Relaxed structures: Fm-3m Al(100) on Pa-3 CoS2(100)

4 cells of Al(100) on 1 of CoS2(100), with [01-1] along [010]; the film is strained by −2.1% and −2.1% in the plane and +2.6% along its normal. The learned potential PET-MAD placed the film on the substrate, for up to three pairs of terminations. DFT then relaxed up to 6 Å on each side of the interface, with the rest of the substrate held and the rest of the film rigid, and the same atoms of each slab alone.

The interface (Al24Co10S20), relaxed in r2SCAN+rVV10:
54
Lattice="5.5044 0 0 0 5.5044 0 0 0 38.4" pbc="T T F"
S 4.901 2.148 6.955
S 3.356 4.901 6.955
Co 0 0 7.558
Co 2.752 2.752 7.558
S 2.148 0.604 8.162
S 0.604 3.356 8.162
S 4.901 0.604 9.707
S 3.356 3.356 9.707
Co 2.752 0 10.31
Co 0 2.752 10.31
S 2.148 2.148 10.914
S 0.604 4.901 10.914
S 4.901 2.148 12.459
S 3.356 4.901 12.459
Co 0 0 13.063
Co 2.752 2.752 13.063
S 2.148 0.604 13.666
S 0.604 3.356 13.666
S 4.897 0.599 15.216
S 3.36 3.35 15.216
Co 5.496 2.734 15.828
Co 2.762 5.485 15.828
S 2.138 2.131 16.407
S 0.616 4.883 16.407
S 4.845 2.09 18.011
S 3.414 4.841 18.009
Co 2.721 2.726 18.564
Co 0.035 5.478 18.565
S 2.1 0.645 19.129
S 0.656 3.397 19.128
Al 5.429 0.13 21.185
Al 2.854 2.882 21.183
Al 2.757 0.082 21.302
Al 0.024 2.834 21.306
Al 1.394 1.466 23.196
Al 1.39 4.219 23.196
Al 4.134 1.458 23.256
Al 4.153 4.21 23.255
Al 0.034 0.075 25.326
Al 2.776 0.075 25.308
Al 0.012 2.827 25.308
Al 2.754 2.827 25.326
Al 1.394 1.458 27.365
Al 4.146 1.458 27.365
Al 1.394 4.21 27.365
Al 4.146 4.21 27.365
Al 0.015 0.08 29.417
Al 2.768 0.08 29.417
Al 0.015 2.833 29.417
Al 2.768 2.833 29.417
Al 1.392 1.455 31.479
Al 4.144 1.455 31.479
Al 1.392 4.207 31.479
Al 4.144 4.207 31.479

The strained slab of Fm-3m Al(100) alone (Al24), relaxed in r2SCAN+rVV10:
24
Lattice="5.5044 0 0 0 5.5044 0 0 0 24" pbc="T T F"
Al 0.02 0.07 6.872
Al 2.772 0.066 6.872
Al 0.022 2.822 6.872
Al 2.774 2.818 6.872
Al 1.397 1.444 8.904
Al 4.149 1.444 8.904
Al 1.397 4.196 8.904
Al 4.15 4.196 8.904
Al 0.021 0.068 10.975
Al 2.774 0.069 10.975
Al 0.021 2.82 10.975
Al 2.773 2.821 10.975
Al 1.398 1.445 13.023
Al 4.15 1.445 13.023
Al 1.398 4.197 13.023
Al 4.15 4.197 13.023
Al 0.02 0.067 15.075
Al 2.772 0.067 15.075
Al 0.02 2.819 15.075
Al 2.772 2.819 15.075
Al 1.397 1.442 17.136
Al 4.149 1.442 17.136
Al 1.397 4.194 17.136
Al 4.149 4.194 17.136
